Relaxed point defects in Cd5Te4S (R3m)

Each is one defect in a periodic cell, named by the atoms that it adds and removes. Nearby atoms may have rearranged, and its site needn't be the most stable one. Unless it was free, the lattice is the bulk crystal's, which may come from another functional.

One interstitial Te atom (Cd35S7Te29, charge -1, atomic moments summing to 0.7 μB), relaxed in r2SCAN+rVV10:
71
Lattice="-9.0272 -7.8178 0 2.2568 -11.7267 0 0 -2.6059 18.4516" pbc="T T T"
Te -0.098 -13.427 0.547
S -0.39 -9.912 0.501
S -6.244 -16.842 0.613
S -4.579 -13.067 0.585
S -7.082 -9.133 0.552
S -4.454 -5.385 0.565
S 0.21 -5.313 0.589
S -3.075 -9.383 0.675
Cd -2.303 -9.233 3.048
Cd -6.724 -16.984 3.089
Cd -4.509 -13.048 3.11
Cd -6.791 -9.191 3.051
Cd -4.501 -5.293 3.1
Cd 0.037 -5.274 3.126
Cd -0.016 -13.088 3.303
Te 0.013 -10.429 4.139
Te -6.75 -6.606 4.134
Te -2.229 -6.614 4.073
Te -6.741 -14.396 4.156
Te -2.308 -14.434 4.176
Te -4.563 -10.484 4.196
Te 0.026 -2.689 4.189
Cd -4.504 -18.317 6.927
Cd 0.009 -10.457 6.907
Cd -2.24 -6.563 6.878
Cd -6.776 -14.391 6.95
Cd -2.281 -14.409 6.962
Cd -4.548 -10.497 6.977
Cd 0.018 -2.667 6.971
Te -6.773 -19.596 7.946
Te -2.244 -11.786 7.921
Te -4.486 -7.87 7.936
Te -4.527 -15.719 7.963
Te -6.779 -11.806 8.012
Te -0.007 -7.866 7.968
Te -2.255 -3.976 7.952
Cd -6.784 -19.574 10.743
Cd -2.233 -11.785 10.713
Cd -4.493 -7.846 10.737
Cd -4.48 -15.67 10.76
Cd -6.778 -11.762 10.809
Cd 0.004 -7.824 10.772
Cd -2.228 -3.925 10.757
Te -6.75 -16.963 11.726
Te -4.493 -13.062 11.746
Te -2.244 -9.183 11.717
Te -6.763 -9.131 11.736
Te -2.219 -16.978 11.753
Te 0.01 -13.058 11.786
Te 0.001 -5.242 11.826
Cd -6.723 -16.911 14.525
Cd -2.235 -9.169 14.517
Cd -6.753 -9.094 14.543
Cd -2.212 -16.93 14.566
Cd -4.505 -13.009 14.552
Cd 0.041 -12.988 14.623
Cd 0.007 -5.21 14.654
Te -2.244 -14.318 15.518
Te -4.514 -10.414 15.548
Te 0.065 -10.368 15.547
Te -2.241 -6.596 15.541
Te -4.468 -18.221 15.554
Te -6.732 -14.33 15.587
Te 0.04 -2.585 15.589
Cd -2.408 -14.367 18.346
Cd -4.17 -18.149 18.38
Cd -6.722 -14.253 18.419
Cd 1.885 -14.007 18.39
Cd -4.949 -10.472 18.36
Cd 0.611 -10.333 18.358
Cd -2.135 -7.038 18.353

One interstitial Cd atom (Cd36S7Te28, charge +2), relaxed in r2SCAN+rVV10:
71
Lattice="-9.0272 -7.8178 0 2.2568 -11.7267 0 0 -2.6059 18.4516" pbc="T T T"
Cd -2.134 -11.796 0.029
Cd -8.982 -7.825 0.03
Cd -6.737 -11.599 0.089
Cd -4.357 -8.059 0.112
Cd -0.076 -7.814 0.071
Cd -1.928 -3.888 0.1
S -6.885 -16.93 0.647
S 0.099 -13.061 0.62
S -4.526 -12.899 0.64
S -6.722 -9.062 0.634
S 0.183 -5.238 0.649
S -2.163 -9.258 0.676
S -4.012 -5.474 0.671
Cd -6.784 -16.9 3.214
Cd -4.532 -12.993 3.211
Cd 0.039 -13.018 3.173
Cd -6.758 -9.102 3.19
Cd -2.229 -9.126 3.234
Cd -4.524 -5.186 3.202
Cd 0.026 -5.201 3.202
Te -2.247 -14.304 4.106
Te -6.77 -6.494 4.137
Te -2.246 -6.504 4.144
Te -6.754 -14.317 4.204
Te -4.506 -10.398 4.187
Te 0.027 -10.436 4.19
Te 0.026 -2.597 4.17
Cd -2.255 -14.32 6.927
Cd -4.509 -18.218 6.954
Cd -6.767 -14.319 7.018
Cd -4.516 -10.406 6.999
Cd 0.002 -10.422 7.001
Cd -2.255 -6.49 6.952
Cd 0 -2.581 6.983
Te -6.75 -19.525 7.979
Te -4.492 -15.623 7.968
Te -6.772 -11.709 7.986
Te -2.26 -11.732 7.968
Te -4.508 -7.795 7.964
Te -0.009 -7.809 7.965
Te -2.261 -3.889 7.958
Cd -4.506 -7.792 10.75
Cd -0.006 -7.812 10.748
Cd -2.284 -3.871 10.75
Cd -6.776 -19.542 10.77
Cd -4.491 -15.58 10.758
Cd -6.806 -11.696 10.772
Cd -2.246 -11.699 10.757
Te -6.751 -16.916 11.749
Te -2.262 -16.926 11.79
Te -4.522 -12.981 11.774
Te -0.004 -13.009 11.796
Te -6.757 -9.093 11.791
Te -2.26 -9.1 11.785
Te -0.031 -5.205 11.763
Cd -2.245 -16.784 14.549
Cd -7.053 -16.748 14.475
Cd -4.568 -13.137 14.524
Cd -6.873 -9.169 14.55
Cd 0.054 -5.096 14.515
Cd -0.034 -12.983 14.568
Cd -2.223 -9.135 14.552
Te -4.625 -18.148 15.564
Te -2.247 -6.482 15.644
Te -6.824 -14.27 15.69
Te -2.282 -14.255 15.67
Te -4.526 -10.434 15.65
Te -0.019 -10.417 15.687
Te -0.066 -2.573 15.667
Cd -4.685 -7.719 16.758
Cd -5.262 -17.781 18.331

One interstitial Cd atom (Cd36S7Te28, charge +1, atomic moments summing to 0.5 μB), relaxed in r2SCAN+rVV10:
71
Lattice="-9.0272 -7.8178 0 2.2568 -11.7267 0 0 -2.6059 18.4516" pbc="T T T"
Cd -2.136 -11.792 0.075
Cd -6.733 -11.601 0.108
Cd -4.355 -8.08 0.132
Cd -8.99 -7.84 0.097
Cd -0.055 -7.804 0.1
Cd -1.933 -3.887 0.134
S -6.886 -16.964 0.625
S 0.083 -13.078 0.612
S -4.51 -12.872 0.622
S -6.708 -9.071 0.624
S 0.188 -5.231 0.643
S -2.144 -9.246 0.666
S -3.983 -5.504 0.691
Cd 0.037 -13.016 3.149
Cd -6.791 -16.904 3.17
Cd -4.53 -12.986 3.172
Cd -6.757 -9.105 3.164
Cd -2.226 -9.126 3.206
Cd -4.532 -5.184 3.187
Cd 0.027 -5.201 3.182
Te -2.251 -14.301 4.108
Te -6.779 -6.495 4.134
Te -2.245 -6.504 4.147
Te -6.749 -14.322 4.197
Te -4.503 -10.395 4.19
Te 0.025 -10.435 4.195
Te 0.025 -2.597 4.17
Cd -4.505 -18.217 6.941
Cd -2.255 -14.321 6.916
Cd -2.25 -6.492 6.942
Cd -6.763 -14.323 6.999
Cd -4.514 -10.402 6.99
Cd 0.002 -10.422 6.991
Cd 0.007 -2.582 6.971
Te -6.748 -19.524 7.976
Te -4.491 -15.623 7.972
Te -6.768 -11.715 7.983
Te -2.259 -11.735 7.968
Te -4.506 -7.791 7.966
Te -0.005 -7.809 7.966
Te -2.256 -3.889 7.952
Cd -2.276 -3.87 10.744
Cd -6.777 -19.541 10.767
Cd -4.496 -15.58 10.764
Cd -6.804 -11.705 10.77
Cd -2.254 -11.707 10.757
Cd -4.508 -7.79 10.755
Cd -0.004 -7.813 10.751
Te -6.752 -16.92 11.753
Te -2.257 -16.919 11.778
Te -4.524 -12.982 11.784
Te -0.005 -13.009 11.785
Te -6.76 -9.1 11.775
Te -2.261 -9.105 11.773
Te -0.031 -5.208 11.765
Cd -7.051 -16.754 14.494
Cd -6.884 -9.165 14.547
Cd 0.038 -5.089 14.536
Cd -2.253 -16.777 14.551
Cd -4.56 -13.114 14.554
Cd -0.029 -12.992 14.575
Cd -2.226 -9.126 14.553
Te -4.614 -18.155 15.547
Te -4.532 -10.408 15.645
Te -2.267 -6.486 15.643
Te -6.826 -14.267 15.681
Te -2.278 -14.252 15.677
Te -0.026 -10.421 15.681
Te -0.064 -2.57 15.686
Cd -4.711 -7.693 16.817
Cd -5.291 -17.762 18.359

Cd in place of one S atom (Cd36S6Te28, charge +2), loosely relaxed in r2SCAN+rVV10:
70
Lattice="-9.0272 -7.8178 0 2.2568 -11.7267 0 0 -2.6059 18.4516" pbc="T T T"
Cd -6.754 -16.962 0.158
S -0.077 -13.1 0.648
S -4.406 -5.243 0.637
S -0.009 -5.105 0.647
S -4.4 -12.929 0.66
S -6.743 -9.274 0.657
S -2.405 -9.076 0.657
Cd 0.003 -13.071 3.204
Cd -4.471 -13.002 3.216
Cd -6.784 -9.173 3.211
Cd -2.305 -9.085 3.213
Cd -4.484 -5.184 3.195
Cd -0.037 -5.195 3.203
Cd -6.771 -16.938 3.268
Te -6.765 -14.314 4.107
Te -0.026 -10.434 4.096
Te -6.748 -6.534 4.1
Te -2.254 -14.337 4.209
Te -4.514 -10.421 4.216
Te -2.259 -6.509 4.209
Te -0.007 -2.615 4.218
Cd 0.005 -10.419 6.945
Cd -4.514 -18.242 6.952
Cd -6.776 -14.338 6.959
Cd -2.258 -14.338 7.028
Cd -4.514 -10.423 7.031
Cd -2.257 -6.508 7.03
Cd -0.011 -2.605 7.039
Te -6.769 -19.532 7.972
Te -4.528 -15.648 7.968
Te -6.771 -11.745 7.98
Te -2.235 -11.725 7.976
Te -4.523 -7.814 7.991
Te 0.01 -7.83 7.974
Te -2.261 -3.912 8.028
Cd -6.77 -19.535 10.779
Cd -4.529 -15.637 10.778
Cd -6.762 -11.725 10.784
Cd -2.238 -11.732 10.778
Cd -4.511 -7.822 10.798
Cd 0.012 -7.814 10.785
Cd -2.266 -3.906 10.83
Te -6.77 -16.946 11.822
Te -2.273 -16.946 11.808
Te -4.499 -13.032 11.782
Te 0.015 -13.023 11.822
Te -6.775 -9.121 11.805
Te -2.241 -9.13 11.795
Te 0.01 -5.21 11.802
Cd -2.284 -16.993 14.59
Cd -6.774 -16.863 14.605
Cd -0.056 -13.072 14.603
Cd -4.503 -13.02 14.566
Cd -6.701 -9.156 14.586
Cd -2.196 -9.117 14.578
Cd -0.022 -5.172 14.583
Te -2.284 -14.378 15.618
Te -6.775 -14.283 15.617
Te -4.456 -10.428 15.618
Te -2.249 -6.518 15.62
Te -4.573 -18.282 15.676
Te 0.058 -10.465 15.677
Te 0.014 -2.549 15.669
Cd -3.846 -17.869 18.323
Cd -0.667 -10.026 18.324
Cd -0.013 -3.378 18.319
Cd -6.69 -14.42 18.401
Cd -2.219 -14.229 18.402
Cd -4.627 -10.445 18.403
Cd -2.246 -6.516 18.432

Cd in place of one S atom (Cd36S6Te28, charge -2), relaxed in r2SCAN+rVV10:
70
Lattice="-9.0272 -7.8178 0 2.2568 -11.7267 0 0 -2.6059 18.4516" pbc="T T T"
Cd -6.693 -11.785 0.013
Cd -2.249 -11.627 -0.002
Cd -4.557 -7.874 0.012
Cd -2.286 -3.971 0.011
S -0.117 -13.166 0.543
Cd 0.004 -7.738 0.511
Cd -4.478 -15.671 0.551
S -4.424 -12.905 0.634
S -6.738 -9.266 0.575
S -2.352 -9.089 0.619
S -4.4 -5.325 0.629
S 0.003 -5.039 0.628
Cd -6.676 -16.043 2.392
Cd -0.013 -12.815 3.056
Cd -6.812 -8.91 3.087
Cd -4.492 -12.815 3.158
Cd -2.17 -9.073 3.152
Cd -4.558 -5.211 3.164
Cd -0.011 -5.011 3.154
Te 0.284 -10.163 3.901
Te -4.746 -17.994 3.996
Te -2.236 -14.241 4.087
Te -4.522 -10.205 4.168
Te -2.23 -6.428 4.158
Te -0.033 -2.415 4.171
Te -6.76 -14.019 4.306
Cd 0.05 -10.434 6.662
Cd -4.525 -18.235 6.757
Cd -2.268 -14.298 6.884
Cd -4.507 -10.372 6.957
Cd -2.241 -6.481 6.954
Cd -0.006 -2.546 6.967
Cd -6.757 -14.311 7.086
Te -2.2 -11.678 7.883
Te -0.002 -7.891 7.912
Te -6.767 -19.473 7.957
Te -4.474 -15.665 7.97
Te -6.764 -11.669 8.011
Te -4.535 -7.755 7.965
Te -2.27 -3.871 7.982
Cd -2.245 -11.752 10.701
Cd 0.003 -7.973 10.709
Cd -6.768 -19.556 10.768
Cd -4.51 -15.69 10.783
Cd -6.763 -11.715 10.824
Cd -4.521 -7.823 10.776
Cd -2.291 -3.922 10.806
Te -0.005 -5.333 11.62
Te -4.493 -13.066 11.769
Te -0.003 -13.038 11.801
Te -2.273 -9.176 11.799
Te -6.77 -9.118 11.839
Te -6.758 -16.98 11.863
Te -2.265 -16.976 11.874
Cd -0.032 -5.519 14.414
Cd -4.532 -13.136 14.608
Cd -2.203 -9.306 14.646
Cd -6.77 -17.132 14.712
Cd -2.358 -17.1 14.726
Cd 0.022 -13.087 14.659
Cd -6.813 -9.174 14.693
Te -0.01 -2.919 15.349
Te -6.779 -14.468 15.593
Te -2.256 -14.433 15.601
Te -4.53 -10.531 15.602
Te -2.285 -6.673 15.592
Te 0.007 -10.548 15.834
Te -4.561 -18.382 15.906
Cd -0.037 -3.018 18.255
Cd -6.861 -19.92 18.426

Cd in place of one S atom (Cd36S6Te28, charge +1, atomic moments summing to 0.5 μB), relaxed in r2SCAN+rVV10:
70
Lattice="-9.0272 -7.8178 0 2.2568 -11.7267 0 0 -2.6059 18.4516" pbc="T T T"
Cd -4.115 -15.55 0.025
Cd -0.38 -7.682 0.03
Cd -6.773 -16.353 0.606
S -0.083 -13.146 0.608
S -4.408 -12.994 0.609
S -6.737 -9.304 0.617
S -2.427 -9.13 0.625
S -4.364 -5.31 0.62
S 0.002 -5.132 0.589
Cd 0.014 -13.09 3.148
Cd -4.447 -13 3.143
Cd -0.041 -5.206 3.116
Cd -6.796 -9.2 3.157
Cd -2.307 -9.083 3.157
Cd -4.472 -5.21 3.153
Cd -6.771 -16.887 3.541
Te -0.05 -10.459 4.102
Te -6.729 -6.566 4.104
Te -2.25 -14.355 4.18
Te -6.756 -14.223 4.174
Te -4.512 -10.423 4.196
Te -2.239 -6.518 4.2
Te -0.01 -2.632 4.202
Cd -4.503 -18.254 6.938
Cd -0.018 -10.438 6.938
Cd -6.774 -14.298 7.011
Cd -2.261 -14.342 6.993
Cd -4.514 -10.424 7.005
Cd -2.245 -6.509 7.017
Cd -0.004 -2.594 7.016
Te -6.77 -19.523 7.965
Te -4.523 -15.654 7.958
Te -6.771 -11.707 8.019
Te -2.253 -11.739 7.979
Te -4.513 -7.816 7.981
Te 0.015 -7.84 7.969
Te -2.256 -3.904 7.999
Cd -6.772 -19.522 10.775
Cd -4.526 -15.633 10.771
Cd -6.762 -11.705 10.825
Cd -2.245 -11.732 10.787
Cd -4.534 -7.811 10.787
Cd 0.005 -7.826 10.782
Cd -2.252 -3.889 10.803
Te -6.766 -16.935 11.816
Te -2.258 -16.931 11.775
Te -4.504 -13.034 11.789
Te 0.018 -13.017 11.815
Te -6.785 -9.102 11.82
Te -2.264 -9.12 11.769
Te 0.005 -5.216 11.782
Cd -6.774 -16.913 14.619
Cd -2.26 -16.938 14.568
Cd -4.523 -13.026 14.586
Cd -0.039 -12.985 14.618
Cd -6.725 -9.072 14.621
Cd -2.236 -9.091 14.563
Cd -0.01 -5.152 14.573
Te -6.786 -14.306 15.603
Te -2.262 -14.337 15.591
Te -4.49 -10.419 15.582
Te -2.247 -6.493 15.586
Te 0.007 -2.537 15.642
Te -4.507 -18.21 15.66
Te -0.004 -10.395 15.66
Cd -0.015 -3.505 18.238
Cd -6.676 -14.464 18.407
Cd -2.263 -14.269 18.388
Cd -4.588 -10.466 18.378
Cd -2.245 -6.58 18.406

Cd in place of one S atom (Cd36S6Te28, charge -1, atomic moments summing to 0.5 μB), relaxed in r2SCAN+rVV10:
70
Lattice="-9.0272 -7.8178 0 2.2568 -11.7267 0 0 -2.6059 18.4516" pbc="T T T"
Cd -4.548 -15.67 0.436
Cd 1.781 -9.414 0.384
S -0.19 -13.199 0.574
S -4.491 -12.933 0.627
S -6.824 -9.255 0.574
S -2.456 -9.109 0.59
S -4.465 -5.329 0.631
S -0.043 -5.121 0.565
Cd -5.95 -16.396 2.751
Cd 0.022 -12.857 3.093
Cd -6.749 -9.118 3.1
Cd -2.064 -9.116 3.105
Cd 0.029 -5.143 3.09
Cd -4.469 -12.88 3.16
Cd -4.423 -5.244 3.165
Te 0.415 -10.187 3.835
Te -2.205 -14.292 4.088
Te -0.009 -2.546 4.136
Te -6.726 -14.154 4.237
Te -4.404 -10.282 4.154
Te -6.685 -6.538 4.213
Te -2.15 -6.514 4.175
Cd 0.097 -10.375 6.62
Cd -2.227 -14.304 6.887
Cd 0.023 -2.579 6.942
Cd -4.492 -18.232 7.004
Cd -6.741 -14.281 7.028
Cd -4.471 -10.395 6.951
Cd -2.198 -6.492 6.979
Te -2.134 -11.67 7.84
Te 0.052 -7.87 7.935
Te -6.791 -19.51 7.951
Te -4.462 -15.608 7.982
Te -6.734 -11.663 8.007
Te -4.469 -7.795 7.997
Te -2.242 -3.884 7.981
Cd -2.231 -11.744 10.656
Cd 0.031 -7.898 10.743
Cd -6.795 -19.549 10.764
Cd -4.506 -15.653 10.793
Cd -6.774 -11.696 10.823
Cd -4.554 -7.81 10.793
Cd -2.3 -3.94 10.8
Te -2.274 -9.149 11.708
Te -0.006 -5.275 11.705
Te -6.745 -16.966 11.847
Te -4.488 -13.023 11.75
Te -0.018 -13.049 11.784
Te -2.284 -16.965 11.89
Te -6.8 -9.101 11.857
Cd -2.336 -9.16 14.511
Cd -0.062 -5.324 14.51
Cd -0.049 -13.067 14.618
Cd -4.56 -13.048 14.572
Cd -6.77 -17.026 14.683
Cd -2.399 -17.04 14.733
Cd -6.838 -9.097 14.695
Te -0.053 -2.733 15.528
Te -6.808 -14.378 15.574
Te -2.315 -14.377 15.596
Te -4.565 -10.457 15.597
Te -0.094 -10.44 15.569
Te -2.311 -6.584 15.589
Te -4.61 -18.31 15.928
Cd -6.73 -14.389 18.417
Cd -2.316 -14.276 18.427
Cd -4.648 -10.467 18.449
Cd -0.329 -10.279 18.446
Cd -2.342 -6.605 18.443
Cd -0.147 -2.995 18.393

Cd in place of one Te atom (Cd36S7Te27, charge -2), relaxed in r2SCAN+rVV10:
70
Lattice="-9.0272 -7.8178 0 2.2568 -11.7267 0 0 -2.6059 18.4516" pbc="T T T"
Cd -4.514 -15.624 0.027
Cd 2.24 -11.716 0.036
Cd -4.495 -7.797 0
Cd -2.24 -3.894 0.007
Cd -6.78 -11.713 0.05
Cd -2.292 -11.719 0.072
Cd -0.015 -7.83 0.067
S -6.751 -9.098 0.522
S -6.763 -16.934 0.608
S -0.024 -13.036 0.59
S -2.282 -9.112 0.616
S -4.488 -5.194 0.565
S 0.005 -5.223 0.598
S -4.541 -13.035 0.651
Cd -6.779 -9.066 3.041
Cd -0.047 -13.033 3.132
Cd -4.484 -5.183 3.099
Cd 0.008 -5.245 3.138
Cd -6.774 -16.951 3.151
Cd -4.537 -13.021 3.196
Cd -2.31 -9.109 3.16
Te 0.006 -2.602 4.044
Te -0.041 -10.424 4.11
Te -6.731 -6.497 4.123
Te -6.777 -14.359 4.218
Te -2.281 -14.346 4.219
Te -4.568 -10.404 4.204
Te -2.256 -6.494 4.2
Cd -8.452 -9.769 6.752
Cd -6.865 -7.397 6.869
Cd -0.144 -10.633 6.951
Cd -2.057 -6.145 7.031
Cd -2.337 -14.654 7.067
Cd -6.698 -14.504 7.072
Cd -4.528 -10.398 7.065
Te -4.594 -16.187 7.883
Te -6.813 -11.815 7.939
Te -0.067 -7.896 7.934
Te -4.264 -7.724 7.944
Te -1.926 -3.464 7.86
Te -2.434 -11.969 7.982
Cd -7.041 -19.286 8.282
Cd -2.217 -3.792 10.642
Cd -4.546 -15.699 10.662
Cd -6.785 -11.685 10.745
Cd -4.518 -7.779 10.744
Cd -0.003 -7.793 10.74
Cd -2.275 -11.746 10.779
Cd -6.794 -19.451 10.915
Te -2.203 -16.875 11.726
Te -4.553 -13.084 11.752
Te -6.752 -9.096 11.817
Te -2.261 -9.122 11.778
Te -0.026 -5.175 11.776
Te -6.785 -16.839 11.926
Te -0.024 -13.008 11.904
Cd -2.245 -16.913 14.547
Cd -4.527 -13.04 14.564
Cd -6.742 -9.124 14.613
Cd -2.239 -9.118 14.588
Cd -0.007 -5.188 14.59
Cd -6.768 -16.908 14.714
Cd -0.041 -13.045 14.693
Te -4.478 -18.24 15.627
Te -4.485 -10.437 15.61
Te -2.257 -6.509 15.602
Te 0.011 -2.591 15.639
Te -2.302 -14.351 15.673
Te -6.78 -14.291 15.665
Te -0.003 -10.425 15.673

Cd in place of one Te atom (Cd36S7Te27, charge +1, atomic moments summing to 0.5 μB), relaxed in r2SCAN+rVV10:
70
Lattice="-9.0272 -7.8178 0 2.2568 -11.7267 0 0 -2.6059 18.4516" pbc="T T T"
Cd -6.768 -19.521 0.097
Cd -4.527 -15.625 0.075
Cd -6.8 -11.689 0.098
Cd -2.266 -11.725 0.057
Cd -4.517 -7.801 0.08
Cd -0.018 -7.809 0.08
Cd -2.267 -3.897 0.08
S -6.782 -16.925 0.609
S -4.489 -13.041 0.607
S 0.004 -13.019 0.586
S -2.264 -9.122 0.593
S -6.768 -9.047 0.638
S -4.526 -5.204 0.591
S -0.054 -5.234 0.622
Cd -4.509 -13.031 3.148
Cd -0.002 -13.025 3.131
Cd -2.266 -9.118 3.139
Cd -4.524 -5.208 3.136
Cd -6.78 -16.926 3.154
Cd -6.769 -9.097 3.173
Cd -0.014 -5.216 3.159
Te -2.248 -14.336 4.145
Te -4.515 -10.427 4.148
Te -0.007 -10.426 4.138
Te -2.272 -6.519 4.147
Te 0 -2.606 4.135
Te -6.769 -14.325 4.155
Te -6.776 -6.496 4.161
Cd -2.239 -14.338 6.945
Cd -0.01 -10.425 6.943
Cd -2.265 -6.513 6.945
Cd 0 -2.602 6.936
Cd -4.511 -18.239 6.96
Cd -6.774 -14.335 6.961
Cd -4.512 -10.427 6.951
Te -6.773 -19.546 7.955
Te -4.502 -15.632 7.955
Te -6.773 -11.729 7.962
Te -2.255 -11.738 7.967
Te -4.51 -7.825 7.968
Te -0.007 -7.822 7.962
Te -2.243 -3.914 7.973
Cd -6.797 -19.562 10.746
Cd -4.464 -15.674 10.743
Cd -6.775 -11.67 10.754
Cd -2.244 -11.739 10.762
Cd -4.502 -7.807 10.762
Cd -0.056 -7.845 10.753
Cd -2.252 -3.894 10.767
Te -6.772 -16.93 11.707
Te -4.537 -13.053 11.722
Te -2.224 -16.945 11.823
Te 0.003 -13.036 11.834
Te -6.773 -9.089 11.791
Te -2.277 -9.149 11.818
Te 0.027 -5.232 11.763
Cd -6.751 -17.028 14.459
Cd -4.359 -12.983 14.464
Cd -0.262 -5.105 14.497
Cd -2.22 -16.938 14.627
Cd 0.079 -13.013 14.645
Cd -2.292 -9.243 14.618
Cd -6.763 -9.054 14.579
Te -2.235 -14.314 15.647
Te -4.525 -18.178 15.662
Cd -6.75 -14.352 15.716
Te -4.6 -10.49 15.663
Te -8.943 -10.446 15.681
Te 0.057 -10.377 15.664
Te -2.248 -6.625 15.668

Cd in place of one Te atom (Cd36S7Te27, charge -1, atomic moments summing to 0.5 μB), relaxed in r2SCAN+rVV10:
70
Lattice="-9.0272 -7.8178 0 2.2568 -11.7267 0 0 -2.6059 18.4516" pbc="T T T"
Cd -4.516 -15.63 0.014
Cd -6.774 -11.721 0.028
Cd -2.291 -11.723 0.042
Cd 2.247 -11.716 0.013
Cd -0.015 -7.822 0.036
S -6.749 -9.106 0.52
S -6.775 -16.936 0.614
S -0.02 -13.025 0.598
S -2.272 -9.117 0.631
S -4.491 -5.201 0.569
S 0.002 -5.218 0.597
S -4.534 -13.038 0.651
Cd -6.776 -9.075 3.042
Cd -0.042 -13.033 3.146
Cd -4.485 -5.179 3.106
Cd 0.006 -5.248 3.141
Cd -6.778 -16.949 3.163
Cd -4.534 -13.024 3.201
Cd -2.304 -9.114 3.181
Te 0.013 -2.607 4.045
Te -6.732 -6.502 4.104
Te -6.776 -14.356 4.209
Te -2.278 -14.345 4.219
Te -4.564 -10.408 4.2
Te -0.033 -10.428 4.158
Te -2.259 -6.497 4.195
Cd -8.432 -9.782 6.749
Cd -6.878 -7.372 6.839
Cd -0.215 -10.55 6.99
Cd -2.068 -6.162 7.019
Cd -2.318 -14.681 7.06
Cd -6.676 -14.483 7.054
Cd -4.502 -10.398 7.055
Te -4.594 -16.182 7.878
Te -6.785 -11.803 7.942
Te -4.288 -7.725 7.938
Te -1.91 -3.486 7.86
Te -2.415 -11.99 7.992
Te -0.039 -7.864 7.956
Cd 1.974 -11.471 8.304
Cd -2.212 -3.817 10.641
Cd -4.532 -15.697 10.658
Cd -4.517 -7.777 10.745
Cd -6.78 -11.689 10.752
Cd -2.275 -11.741 10.79
Cd -0.007 -7.801 10.763
Cd -6.851 -19.439 10.976
Te -2.202 -16.878 11.73
Te -4.548 -13.085 11.749
Te -6.771 -9.085 11.793
Te -2.267 -9.123 11.785
Te -0.019 -5.183 11.774
Te -6.775 -16.821 11.931
Te -0.05 -13.038 11.912
Cd -2.244 -16.917 14.547
Cd -4.527 -13.039 14.557
Cd -6.75 -9.119 14.599
Cd -2.243 -9.114 14.592
Cd -0.01 -5.193 14.584
Cd -6.765 -16.904 14.719
Cd -0.039 -13.046 14.702
Te -4.48 -18.24 15.628
Te -4.492 -10.438 15.6
Te -2.257 -6.506 15.604
Te 0.012 -2.597 15.633
Te -2.305 -14.351 15.665
Te -6.78 -14.287 15.658
Te -0.005 -10.423 15.662
Cd -4.493 -10.408 18.433
Cd -2.245 -6.498 18.445
